Relaxed point defects in InLiMgCd3O6 (C2/c)

Each is one defect in a periodic cell, named by the atoms that it adds and removes. Nearby atoms may have rearranged, and its site needn't be the most stable one. Unless it was free, the lattice is the bulk crystal's, which may come from another functional.

One O vacancy (Cd18In6Li6Mg6O35, charge +2), loosely relaxed in r2SCAN:
71
Lattice="0 -9.5891 0 -8.3101 -4.7946 -0.0126 1.8302 0 -10.5669" pbc="T T T"
O -3.451 -10.479 -9.163
O -0.384 -8.673 -9.167
O -3.174 -7.279 -9.156
O -0.535 -5.618 -9.15
O -6.072 -5.541 -9.15
O -6.028 -8.746 -9.146
O -3.298 -3.885 -9.125
O -0.426 -2.432 -9.094
In -4.171 -8.8 -7.939
Mg -1.388 -7.174 -7.949
Li -4.19 -5.603 -7.933
In -1.385 -4.016 -7.931
Mg 1.368 -2.421 -7.906
Mg -3.979 -11.956 -7.804
Li -1.347 -10.491 -7.817
In 1.304 -8.905 -7.845
Li 1.247 -5.438 -7.755
O -5.119 -3.84 -6.853
O -5.013 -10.439 -6.762
O -2.294 -8.743 -6.76
O -5.145 -7.224 -6.767
O 0.454 -7.219 -6.828
O -2.239 -5.612 -6.729
O 0.453 -3.95 -6.712
O -2.31 -2.445 -6.703
O 0.513 -0.87 -6.682
Cd -6.007 -11.986 -5.3
Cd -3.191 -10.367 -5.263
Cd -6.039 -8.803 -5.287
Cd -0.526 -8.792 -5.268
Cd -3.235 -7.2 -5.316
Cd -5.961 -5.595 -5.276
Cd -0.43 -5.593 -5.264
Cd -3.284 -4.017 -5.285
Cd -0.459 -2.424 -5.235
O -7.009 -13.57 -3.885
O -6.922 -10.472 -3.856
O -4.223 -8.774 -3.874
O -4.153 -5.658 -3.886
O -4.109 -11.963 -3.838
O -1.388 -10.448 -3.822
O -6.876 -7.165 -3.834
O -1.336 -7.158 -3.827
O -1.455 -3.986 -3.834
Mg -7.844 -12.008 -2.659
In -5.08 -10.396 -2.664
Li -2.384 -8.778 -2.72
Li -7.824 -8.704 -2.707
Mg -5.084 -7.211 -2.655
In -7.847 -5.593 -2.657
In -2.321 -5.589 -2.657
Li -5.039 -3.992 -2.688
Mg -2.311 -2.415 -2.64
O -5.93 -8.769 -1.468
O -3.309 -7.149 -1.485
O -5.998 -5.675 -1.458
O -6.087 -11.927 -1.417
O -3.25 -10.451 -1.435
O -0.323 -8.757 -1.376
O -0.479 -5.711 -1.39
O -3.172 -3.98 -1.441
O -0.512 -2.348 -1.439
Cd -6.969 -10.297 -0.092
Cd -1.474 -7.214 -0.1
Cd -6.828 -4.045 -0.055
Cd -1.426 -10.391 -0.016
Cd -4.12 -8.827 -0.019
Cd -6.925 -7.196 -0.019
Cd -4.195 -5.587 -0.016
Cd -1.361 -3.998 -0.011
Cd -4.15 -2.398 -0.01

One O vacancy (Cd18In6Li6Mg6O35), loosely relaxed in r2SCAN:
71
Lattice="0 -9.5891 0 -8.3101 -4.7946 -0.0126 1.8302 0 -10.5669" pbc="T T T"
Cd -5.18 -10.268 -10.521
Cd -5.169 -7.34 -10.506
Cd 0.607 -4.015 -10.531
O -5.955 -12.029 -9.132
O -3.255 -10.427 -9.134
O -0.461 -8.716 -9.136
O -3.143 -7.216 -9.125
O -6.091 -5.635 -9.125
O -0.505 -5.605 -9.135
O -3.231 -3.921 -9.135
O -0.365 -2.456 -9.109
Mg -4.155 -11.971 -7.954
In -4.154 -8.791 -7.985
Li -4.196 -5.65 -7.968
Li -1.442 -10.398 -7.936
In 1.372 -8.78 -7.935
Mg -1.398 -7.184 -7.929
In -1.39 -4 -7.946
Li 1.277 -5.783 -7.828
Mg 1.287 -2.252 -7.841
O -5.038 -10.396 -6.778
O -5.189 -7.242 -6.826
O 0.476 -3.907 -6.765
O -2.354 -8.707 -6.736
O 0.394 -7.224 -6.741
O -2.227 -5.611 -6.716
O -5.103 -3.919 -6.728
O -2.367 -2.436 -6.747
O 0.503 -0.776 -6.684
Cd -6.003 -11.99 -5.288
Cd -3.205 -10.377 -5.3
Cd -6.047 -8.8 -5.315
Cd -0.523 -8.788 -5.273
Cd -3.249 -7.184 -5.298
Cd -5.963 -5.57 -5.276
Cd -0.427 -5.573 -5.272
Cd -3.283 -4.006 -5.301
Cd -0.475 -2.403 -5.274
O -6.917 -10.466 -3.88
O -1.383 -10.452 -3.865
O -4.231 -8.769 -3.898
O -6.872 -7.147 -3.86
O -1.471 -3.972 -3.869
O -6.991 -13.56 -3.842
O -4.107 -11.951 -3.831
O -1.343 -7.156 -3.846
O -4.157 -5.663 -3.845
Li -7.845 -8.762 -2.658
Li -2.308 -8.753 -2.655
Li -5.085 -3.949 -2.653
Mg -7.85 -11.997 -2.643
In -5.08 -10.382 -2.65
Mg -5.087 -7.208 -2.641
In -7.849 -5.597 -2.642
In -2.309 -5.587 -2.64
Mg -2.309 -2.408 -2.641
O -3.232 -10.456 -1.455
O -5.892 -8.764 -1.499
O -3.287 -7.146 -1.466
O -0.474 -5.687 -1.492
O -0.544 -2.336 -1.489
O -6.081 -11.892 -1.416
O -0.392 -8.769 -1.436
O -6.051 -5.728 -1.383
O -3.125 -3.976 -1.402
Cd -1.424 -10.378 -0.014
Cd -4.107 -8.8 -0.026
Cd -1.376 -7.185 -0.021
Cd -4.193 -5.584 -0.011
Cd -6.877 -4.016 -0.014
Cd -4.147 -2.399 -0.02

One O vacancy (Cd18In6Li6Mg6O35, charge +1, atomic moments summing to 0.6 μB), loosely relaxed in r2SCAN:
71
Lattice="0 -9.5891 0 -8.3101 -4.7946 -0.0126 1.8302 0 -10.5669" pbc="T T T"
Cd -5.126 -7.259 -10.555
O -3.324 -10.396 -9.15
O -5.965 -12.022 -9.141
O -0.475 -8.726 -9.121
O -3.2 -7.245 -9.137
O -6.092 -5.659 -9.132
O -0.511 -5.611 -9.141
O -3.229 -3.911 -9.149
O -0.34 -2.482 -9.13
Li -4.199 -5.643 -7.957
Mg -4.169 -11.974 -7.949
Li -1.435 -10.382 -7.906
In -4.108 -8.793 -7.918
In 1.37 -8.782 -7.934
Mg -1.388 -7.18 -7.918
In -1.393 -4 -7.946
Li 1.272 -5.792 -7.807
Mg 1.278 -2.248 -7.825
O -5.04 -10.388 -6.78
O -5.195 -7.267 -6.841
O 0.47 -3.908 -6.767
O -2.365 -2.419 -6.764
O -2.329 -8.707 -6.71
O 0.399 -7.224 -6.736
O -2.234 -5.616 -6.725
O -5.103 -3.92 -6.738
O 0.511 -0.775 -6.677
Cd -6.003 -11.989 -5.286
Cd -3.199 -10.382 -5.281
Cd -6.054 -8.799 -5.309
Cd -0.513 -8.786 -5.26
Cd -3.239 -7.183 -5.282
Cd -5.957 -5.572 -5.276
Cd -0.428 -5.573 -5.272
Cd -3.279 -4.003 -5.31
Cd -0.476 -2.403 -5.27
O -6.918 -10.459 -3.871
O -4.24 -8.767 -3.88
O -6.872 -7.147 -3.855
O -4.153 -5.664 -3.862
O -1.467 -3.972 -3.867
O -6.989 -13.56 -3.85
O -4.107 -11.95 -3.845
O -1.38 -10.462 -3.843
O -1.333 -7.146 -3.825
Mg -7.843 -12.001 -2.653
In -5.078 -10.385 -2.658
Li -7.844 -8.76 -2.669
Li -2.299 -8.754 -2.653
Li -5.083 -3.949 -2.679
Mg -5.085 -7.2 -2.649
In -7.843 -5.59 -2.648
In -2.314 -5.586 -2.648
Mg -2.313 -2.411 -2.648
O -5.926 -8.768 -1.454
O -3.289 -7.139 -1.458
O -6.067 -11.912 -1.44
O -3.238 -10.462 -1.444
O -0.388 -8.768 -1.43
O -6.029 -5.699 -1.411
O -0.467 -5.657 -1.446
O -3.138 -3.974 -1.428
O -0.512 -2.352 -1.448
Cd -1.424 -10.372 -0.011
Cd -6.981 -10.342 -0.013
Cd -4.099 -8.798 -0.028
Cd -1.386 -7.201 -0.016
Cd -4.192 -5.577 -0.014
Cd -6.877 -4.015 -0.018
Cd -1.293 -4.019 -0.011
Cd -4.148 -2.405 -0.026

One O vacancy (Cd18In6Li6Mg6O35, charge +2), loosely relaxed in HSE06:
71
Lattice="0 -9.5891 0 -8.3101 -4.7946 -0.0126 1.8302 0 -10.5669" pbc="T T T"
O -3.461 -10.474 -9.166
O -6.015 -8.746 -9.155
O -0.375 -8.67 -9.18
O -3.176 -7.285 -9.165
O -0.543 -5.617 -9.15
O -6.076 -5.53 -9.157
O -3.292 -3.886 -9.135
O -0.43 -2.438 -9.096
In -4.164 -8.799 -7.938
Mg -1.394 -7.179 -7.947
Li -4.192 -5.605 -7.935
In -1.384 -4.013 -7.927
Mg 1.37 -2.424 -7.909
Mg -3.972 -11.957 -7.801
Li -1.348 -10.497 -7.811
In 1.303 -8.908 -7.838
Li 1.241 -5.431 -7.748
O -5.005 -10.432 -6.763
O -5.145 -7.233 -6.763
O 0.45 -7.225 -6.822
O -5.121 -3.842 -6.844
O -2.3 -8.744 -6.744
O -2.233 -5.606 -6.727
O 0.448 -3.947 -6.7
O -2.309 -2.453 -6.695
O 0.512 -0.877 -6.67
Cd -6.005 -11.985 -5.307
Cd -3.194 -10.366 -5.263
Cd -6.034 -8.803 -5.286
Cd -0.529 -8.79 -5.261
Cd -3.234 -7.199 -5.317
Cd -5.961 -5.6 -5.272
Cd -0.436 -5.589 -5.26
Cd -3.275 -4.018 -5.28
Cd -0.464 -2.429 -5.229
O -7.013 -13.577 -3.89
O -6.915 -10.473 -3.871
O -4.225 -8.783 -3.878
O -4.148 -5.657 -3.901
O -4.11 -11.955 -3.843
O -1.383 -10.451 -3.831
O -6.881 -7.159 -3.839
O -1.336 -7.149 -3.83
O -1.461 -3.987 -3.834
Mg -7.841 -12.004 -2.66
In -5.084 -10.397 -2.666
Li -2.382 -8.776 -2.72
Li -7.821 -8.703 -2.705
Mg -5.083 -7.21 -2.665
In -2.325 -5.587 -2.666
Li -5.034 -3.991 -2.688
Mg -2.311 -2.411 -2.637
In 0.458 -0.798 -2.646
O -5.919 -8.768 -1.473
O -3.311 -7.141 -1.487
O -6.005 -5.681 -1.456
O -6.085 -11.925 -1.409
O -3.261 -10.448 -1.424
O -0.313 -8.756 -1.366
O -0.488 -5.713 -1.374
O -3.164 -3.985 -1.435
O -0.508 -2.342 -1.432
Cd -6.953 -10.28 -0.109
Cd -1.495 -7.217 -0.112
Cd -6.811 -4.062 -0.064
Cd -1.422 -10.392 -0.016
Cd -4.127 -8.823 -0.019
Cd -6.923 -7.196 -0.019
Cd -4.197 -5.589 -0.019
Cd -1.361 -3.993 -0.004
Cd -4.153 -2.398 -0.006

One O vacancy (Cd18In6Li6Mg6O35, charge +1, atomic moments summing to 0.6 μB), relaxed in HSE06:
71
Lattice="0 -9.5891 0 -8.3101 -4.7946 -0.0126 1.8302 0 -10.5669" pbc="T T T"
Cd -5.072 -3.989 -10.576
O -3.407 -10.454 -9.156
O -6.014 -8.75 -9.152
O -0.447 -8.72 -9.156
O -6.088 -5.594 -9.155
O -3.192 -7.263 -9.137
O -0.549 -5.616 -9.146
O -3.268 -3.893 -9.134
O -0.425 -2.45 -9.109
Li -1.329 -10.437 -7.883
In -4.172 -8.8 -7.94
In 1.341 -8.85 -7.907
Mg -6.936 -7.193 -7.933
Mg -1.399 -7.178 -7.943
Li -4.164 -5.639 -7.947
In -1.388 -4.009 -7.933
Mg -3.992 -11.962 -7.824
Li 1.261 -5.44 -7.774
O -5.007 -10.432 -6.761
O -5.144 -7.24 -6.752
O 0.438 -7.225 -6.806
O -5.109 -3.861 -6.811
O -2.321 -8.73 -6.73
O -2.237 -5.606 -6.722
O 0.45 -3.94 -6.71
O -2.316 -2.45 -6.704
O 0.534 -0.83 -6.703
Cd -6.005 -11.983 -5.307
Cd -3.191 -10.363 -5.265
Cd -6.041 -8.794 -5.284
Cd -0.515 -8.79 -5.285
Cd -3.237 -7.198 -5.301
Cd -5.956 -5.585 -5.286
Cd -0.435 -5.589 -5.268
Cd -3.283 -4.012 -5.28
Cd -0.455 -2.413 -5.256
O -7.009 -13.571 -3.893
O -4.108 -11.941 -3.85
O -6.912 -10.466 -3.876
O -1.37 -10.461 -3.854
O -4.24 -8.776 -3.865
O -4.145 -5.67 -3.876
O -1.47 -3.988 -3.851
O -6.872 -7.144 -3.837
O -1.34 -7.147 -3.84
In -5.082 -10.39 -2.655
Li -2.306 -8.762 -2.655
Li -7.848 -8.744 -2.658
Mg 0.459 -7.209 -2.657
In -7.847 -5.591 -2.656
Mg -5.083 -7.207 -2.647
In -2.319 -5.591 -2.646
Li -5.078 -3.971 -2.64
Mg -2.313 -2.413 -2.646
O -6.07 -11.939 -1.453
O -3.256 -10.459 -1.433
O -5.933 -8.782 -1.442
O -0.382 -8.774 -1.437
O -3.287 -7.137 -1.449
O -0.48 -5.678 -1.426
O -6.022 -5.648 -1.427
O -3.165 -3.982 -1.44
O -0.514 -2.347 -1.446
Cd -6.981 -10.37 -0.045
Cd -1.431 -10.392 -0.02
Cd -4.124 -8.814 -0.011
Cd -6.929 -7.2 -0.017
Cd -1.41 -7.204 -0.037
Cd -4.207 -5.581 -0.009
Cd -1.354 -4.003 -0.009
Cd -4.156 -2.403 -0.014

One O vacancy (Cd18In6Li6Mg6O35), relaxed in HSE06:
71
Lattice="0 -9.5891 0 -8.3101 -4.7946 -0.0126 1.8302 0 -10.5669" pbc="T T T"
Cd -5.155 -13.492 -10.5
Cd -5.187 -10.466 -10.537
Cd 0.522 -7.2 -10.521
O -6.095 -5.665 -9.155
O -3.368 -10.445 -9.146
O -6.012 -8.762 -9.146
O -0.514 -8.763 -9.139
O -3.202 -7.25 -9.118
O -0.561 -5.618 -9.143
O -3.24 -3.903 -9.131
O -0.42 -2.463 -9.124
In 1.379 -8.793 -7.979
Li -4.163 -5.653 -7.958
Li -1.328 -10.42 -7.92
In -4.171 -8.801 -7.943
Mg -6.934 -7.179 -7.945
Mg -1.406 -7.186 -7.947
In -1.388 -4.009 -7.938
Mg -3.999 -11.971 -7.841
Li 1.268 -5.455 -7.786
O -5.005 -10.435 -6.76
O 0.427 -7.219 -6.796
O -5.09 -3.877 -6.787
O -2.336 -8.723 -6.713
O -5.144 -7.249 -6.738
O -2.239 -5.606 -6.719
O 0.453 -3.931 -6.714
O -2.312 -2.441 -6.715
O 0.556 -0.796 -6.731
Cd -6.004 -11.986 -5.31
Cd -3.191 -10.361 -5.266
Cd -6.038 -8.793 -5.278
Cd -0.501 -8.794 -5.308
Cd -3.238 -7.194 -5.289
Cd -5.957 -5.575 -5.3
Cd -0.437 -5.588 -5.272
Cd -3.283 -4.01 -5.28
Cd -0.446 -2.403 -5.274
O -7.003 -13.568 -3.902
O -4.104 -11.932 -3.861
O -6.911 -10.459 -3.891
O -1.363 -10.472 -3.881
O -1.342 -7.149 -3.855
O -4.149 -5.675 -3.86
O -1.476 -3.986 -3.871
O -4.242 -8.771 -3.848
O -6.867 -7.139 -3.834
Mg 0.452 -7.211 -2.66
In -7.844 -5.586 -2.654
Mg -2.311 -2.414 -2.654
In -5.09 -10.387 -2.644
Li -7.854 -8.761 -2.634
Li -2.287 -8.752 -2.628
Mg -5.083 -7.2 -2.631
In -2.315 -5.598 -2.638
Li -5.097 -3.964 -2.615
O -6.055 -11.946 -1.49
O -0.424 -8.791 -1.498
O -0.477 -5.65 -1.474
O -0.523 -2.352 -1.459
O -3.253 -10.47 -1.444
O -5.938 -8.786 -1.42
O -3.271 -7.132 -1.421
O -6.036 -5.626 -1.407
O -3.165 -3.978 -1.447
Cd -1.432 -10.384 -0.024
Cd -4.123 -8.807 -0.01
Cd -6.934 -7.204 -0.018
Cd -4.22 -5.577 -0.006
Cd -1.344 -4.014 -0.018
Cd -4.16 -2.409 -0.023
